Zr4AgAu3Zn8 (Imm2)

This crystal was modelled from ZrAuZn2 (Cmcm; itself a constructed crystal) by replacing 25% of the Au by Ag in an ordered pattern.

r2SCAN: meta-GGA DFT (our DFT code), gave the structure
HSE06: hybrid DFT (our DFT code), relaxed for itself
PBEsol: plane-wave DFT (our DFT code), relaxed for itself
PET-OMAD-S: machine-learned potential, relaxed for itself

Computing times, on virtual CPUs of a shared AMD EPYC server
Method | k-points | One run
r2SCAN (our DFT code) | 7×7×7 | 4.1 min on 2 CPUs
r2SCAN (VASP) | 7×7×7 | not given
PBEsol (our DFT code) | 7×7×7 | 4.1 min on 1 CPU
r2SCAN+rVV10+SOC (our DFT code) | 7×7×7 | 2 min on 8 CPUs
HSEsol (our DFT code) | 7×7×7 | 1.8 min on 16 CPUs
HSE06 (our DFT code) | 7×7×7 | 4.2 min on 16 CPUs
PET-OMAD-S | n/a | under 1 s on 1 CPU
One run is the wall time to compute the 16-atom cell from scratch, at fixed geometry with those k-points, plus any analysis of its bands, orbitals and charges, which differs between methods.

HSE06 tends to make a metal's bands too wide and its moments too large, so a GGA is often nearer to measurement. The density of states is a broadened average over interpolated bands, and can be 20% or more from the value at the Fermi level itself.

The crystal is orthorhombic, Imm2 (No. 44), with a = 6.360 Å, b = 8.735 Å, c = 9.755 Å. Its sites are Zn 4c (0.289, 0, 0.912), 4c (0.213, 0, 0.412), 8e (0.290, 0.250, 0.088); Zr 2b (0, 1/2, 0.136), 2a (0, 0, 0.136), 4d (0, 0.248, 0.865); Ag 2b (1/2, 0, 0.172); Au 2a (0, 0, 0.676), 4d (0, 0.249, 0.324).

Property | Method and value
Formation energy (eV/atom) | r2SCAN gives −0.367, HSE06 gives −0.346, PBEsol gives −0.360, PET-OMAD-S gives −0.376
Volume per atom (Å³) | r2SCAN gives 16.94, HSE06 gives 17.22, PBEsol gives 16.54, PET-OMAD-S gives 16.47
Bulk modulus (GPa) | PET-OMAD-S gives 118
Density of states within 0.4 eV of E_F (states/eV per atom) | r2SCAN gives 0.45, HSE06 gives 0.38, PBEsol gives 0.48

It has no band gap in r2SCAN. It has none in HSEsol or HSE06 either.

At 0 K, PET-OMAD-S finds no imaginary vibration in a supercell of 32 atoms.